Relaxed structures: P6322 Ni3N(11-21) on I-42d CuBSe2(101)

3 cells of Ni3N(11-21) on 4 of CuBSe2(101), with [2-1-1-3] along [11-1]; the film is strained by +4.0% and −2.3% in the plane and −0.6% along its normal. The learned potential PET-MAD placed the film on the substrate, for up to three pairs of terminations. DFT then relaxed up to 6 Å on each side of the interface, with the rest of the substrate held and the rest of the film rigid, and the same atoms of each slab alone.

The interface (B32Cu32N36Ni108Se64), relaxed in r2SCAN+rVV10:
272
Lattice="-2.6367 5.4954 0 -18.4566 -5.4954 0 0 0 43.2" pbc="T T F"
Se -16.498 -2.84 6.77
Se -11.224 -2.84 6.77
Se -8.588 2.655 6.77
Se -3.314 2.655 6.77
Cu -18.374 -3.973 7.04
Cu -15.737 1.523 7.04
Cu -10.464 1.523 7.04
Cu -5.19 1.523 7.04
Cu -18.206 -1.572 7.822
Cu -12.933 -1.572 7.822
Cu -7.66 -1.572 7.822
Cu -5.023 3.924 7.822
Se -17.213 0.511 8.372
Se -11.939 0.511 8.372
Se -6.666 0.511 8.372
Se -1.393 0.511 8.372
B -15.88 -3.339 8.671
B -13.243 2.156 8.671
B -7.97 2.156 8.671
B -2.696 2.156 8.671
Se -20.021 -1.675 9.299
Se -14.748 -1.675 9.299
Se -9.474 -1.675 9.299
Se -6.838 3.82 9.299
B -18.454 -5.471 9.869
B -15.817 0.025 9.869
B -10.544 0.025 9.869
B -5.271 0.025 9.869
Se -17.153 -3.896 10.235
Se -14.517 1.599 10.235
Se -9.243 1.599 10.235
Se -3.97 1.599 10.235
Cu -18.459 -2.085 11.025
Cu -13.186 -2.085 11.025
Cu -7.912 -2.085 11.025
Cu -5.276 3.41 11.025
Se -16.895 -0.406 11.6
Se -11.621 -0.406 11.6
Se -6.348 -0.406 11.6
Se -3.711 5.089 11.6
Cu -15.82 -4.21 12.175
Cu -13.183 1.285 12.175
Cu -7.91 1.285 12.175
Cu -2.637 1.285 12.175
Se -19.775 -2.403 12.966
Se -14.502 -2.403 12.966
Se -9.228 -2.403 12.966
Se -6.592 3.092 12.966
B -15.82 -0.83 13.331
B -10.547 -0.83 13.331
B -5.273 -0.83 13.331
B -2.637 4.666 13.331
Se -17.381 -4.635 13.91
Se -14.745 0.86 13.91
Se -9.472 0.86 13.91
Se -4.198 0.86 13.91
B -18.457 -2.945 14.488
B -13.183 -2.945 14.488
B -10.547 2.55 14.488
B -5.273 2.55 14.488
Se -17.138 -1.372 14.853
Se -11.865 -1.372 14.853
Se -6.592 -1.372 14.853
Se -3.955 4.124 14.853
Cu -18.457 0.435 15.645
Cu -13.183 0.435 15.645
Cu -7.91 0.435 15.645
Cu -2.637 0.435 15.645
Se -14.258 -3.37 16.223
Se -11.622 2.125 16.223
Se -6.348 2.125 16.223
Se -1.075 2.125 16.223
Cu -15.82 -1.68 16.801
Cu -10.547 -1.68 16.801
Cu -7.91 3.815 16.801
Cu -2.637 3.815 16.801
Se -19.775 0.127 17.593
Se -14.502 0.127 17.593
Se -9.228 0.127 17.593
Se -3.955 0.127 17.593
B -18.457 -3.795 17.958
B -13.183 -3.795 17.958
B -10.547 1.7 17.958
B -5.273 1.7 17.958
Se -17.381 -2.105 18.536
Se -12.108 -2.105 18.536
Se -9.472 3.39 18.536
Se -4.198 3.39 18.536
B -18.45 -0.411 19.095
B -13.177 -0.406 19.091
B -7.923 -0.402 19.122
B -2.648 -0.409 19.088
Se -17.115 1.138 19.492
Se -1.321 1.139 19.484
Se -11.863 1.155 19.493
Se -6.613 1.174 19.499
Cu -15.764 -2.523 20.222
Cu -2.601 2.982 20.234
Cu -10.502 -2.502 20.295
Cu -7.963 2.977 20.324
Se -19.474 -0.848 20.828
Se -14.205 -0.834 20.813
Se -3.748 -0.784 20.793
Se -8.999 -0.74 20.873
Cu -18.532 -4.764 21.453
Cu -15.833 0.775 21.467
Cu -5.339 0.875 21.491
Cu -10.744 0.866 21.589
Se -17.135 -2.993 22.082
Se -4.006 2.725 22.129
Se -11.841 -2.931 22.207
Se -9.359 2.664 22.24
B -18.26 -1.314 22.445
B -13.09 -1.381 22.493
B -5.261 4.335 22.466
B -7.905 -1.177 22.591
Se -1.617 0.466 23.225
Se -17.299 0.296 23.266
Se -6.848 0.503 23.336
Se -12.214 0.273 23.399
B -2.724 2.343 23.637
B -15.892 -3.528 23.654
Se -14.66 -1.888 23.713
B -8.031 2.164 23.767
Se -6.757 3.799 23.848
Se -19.65 -1.765 23.925
Se -9.459 -1.611 23.991
B -11.078 -3.061 24.127
Ni -13.501 0.894 25.324
Ni -10.79 0.084 25.353
Ni -1.092 -0.085 25.549
Ni -3.082 2.863 25.545
Ni -13.386 -3.969 25.573
Ni -16.325 -3.462 25.617
Ni -8.077 -0.512 25.635
Ni -8.814 1.895 25.623
Ni -18.774 -3.058 25.677
Ni -5.538 -1.222 25.666
Ni -11.66 -2.272 25.832
N -7.149 -2.077 25.829
N -15.112 0.004 25.806
Ni -5.614 3.711 25.759
Ni -14.205 -1.582 25.911
Ni -16.717 -0.946 25.875
Ni -19.571 -0.488 25.87
Ni -6.291 1.213 25.858
N -1.984 1.476 25.905
Ni -11.413 2.562 25.859
Ni -3.588 0.59 26.087
N -9.426 0.355 26.588
N -14.706 -3.254 26.652
N -4.085 3.972 26.697
Ni -17.755 -4.257 27.538
Ni -9.858 -1.208 27.482
Ni -12.447 -0.525 27.477
Ni -17.773 0.658 27.475
Ni -7.13 -1.826 27.614
Ni -15.084 0.121 27.592
Ni -1.876 1.854 27.647
Ni -4.545 2.374 27.59
Ni -7.152 3.05 27.59
N -11.514 -2.11 27.691
N -19.397 -0.317 27.66
N -6.219 1.473 27.657
Ni -18.313 -1.813 27.793
Ni -7.912 0.615 27.831
Ni -10.529 1.249 27.79
Ni -13.092 1.865 27.755
Ni -2.615 4.274 27.815
Ni -13.202 -2.977 27.89
Ni -15.802 -2.356 27.851
Ni -2.568 -0.64 27.924
Ni -5.189 -0.041 27.872
N -18.831 -3.362 28.739
N -13.57 0.317 28.691
N -5.66 -1.593 28.776
Ni -8.797 -2.497 29.469
Ni -11.407 -1.899 29.521
Ni -14.066 -1.281 29.523
Ni -16.694 -0.634 29.482
Ni -19.302 -0.076 29.512
Ni -0.854 0.509 29.544
Ni -3.497 1.156 29.514
Ni -6.128 1.731 29.534
Ni -8.792 2.301 29.541
N -15.724 -2.193 29.697
N -2.523 -0.397 29.722
N -10.468 1.439 29.668
Ni -14.749 -3.752 29.835
Ni -6.886 -0.705 29.849
Ni -9.479 -0.108 29.818
Ni -12.119 0.536 29.842
Ni -14.776 1.168 29.839
Ni -1.594 2.988 29.846
Ni -17.375 -3.121 29.866
Ni -4.16 3.552 29.852
Ni -6.831 4.183 29.9
N -9.939 -1.676 30.705
N -17.849 0.156 30.705
N -4.666 1.988 30.705
Ni -13.042 -2.596 31.476
Ni -15.693 -2.014 31.535
Ni -18.325 -1.431 31.528
Ni -2.51 -0.183 31.535
Ni -5.142 0.401 31.528
Ni -7.769 1.068 31.476
Ni -10.419 1.649 31.535
Ni -13.052 2.233 31.528
Ni -2.495 4.731 31.476
N -6.816 -0.5 31.682
N -14.726 1.332 31.682
N -1.543 3.163 31.682
Ni -16.421 -4.47 31.829
Ni -18.993 -3.872 31.819
Ni -11.147 -0.806 31.829
Ni -13.72 -0.208 31.819
Ni -5.874 2.857 31.829
Ni -8.446 3.455 31.819
Ni -8.476 -1.419 31.857
Ni -16.386 0.413 31.857
Ni -3.202 2.244 31.857
N -14.22 -1.789 32.672
N -1.037 0.043 32.672
N -8.947 1.875 32.672
Ni -14.673 -3.394 33.491
Ni -17.331 -2.71 33.462
Ni -19.919 -2.127 33.499
Ni -4.148 -0.878 33.462
Ni -6.736 -0.295 33.499
Ni -9.4 0.269 33.491
Ni -12.058 0.954 33.462
Ni -14.646 1.537 33.499
Ni -4.127 3.933 33.491
N -16.358 -4.27 33.672
N -11.085 -0.606 33.672
N -5.812 3.057 33.672
Ni -18.034 -5.165 33.814
Ni -10.072 -2.146 33.846
Ni -12.761 -1.502 33.814
Ni -15.384 -0.902 33.815
Ni -17.982 -0.314 33.846
Ni -2.201 0.929 33.815
Ni -4.799 1.518 33.846
Ni -7.488 2.162 33.814
Ni -10.111 2.761 33.815
N -18.458 -1.871 34.807
N -5.274 -0.039 34.807
N -13.184 1.792 34.807
Ni -16.331 -4.127 35.521
Ni -18.944 -3.501 35.495
Ni -5.761 -1.669 35.495
Ni -8.312 -0.992 35.546
Ni -11.058 -0.463 35.521
Ni -13.671 0.163 35.495
Ni -16.222 0.84 35.546
Ni -3.039 2.671 35.546
Ni -5.784 3.2 35.521
Ni -11.876 -2.799 35.634
Ni -19.786 -0.967 35.634
Ni -6.603 0.864 35.634
Ni -16.865 -1.66 35.687
N -15.264 -0.737 35.701
Ni -3.682 0.172 35.687
N -2.081 1.095 35.701
Ni -11.592 2.003 35.687
N -9.991 2.927 35.701
Ni -14.361 -2.32 35.823
Ni -9.088 1.344 35.823
Ni -3.814 5.007 35.823
N -14.873 -3.868 36.444
N -9.599 -0.205 36.444
N -4.326 3.459 36.444
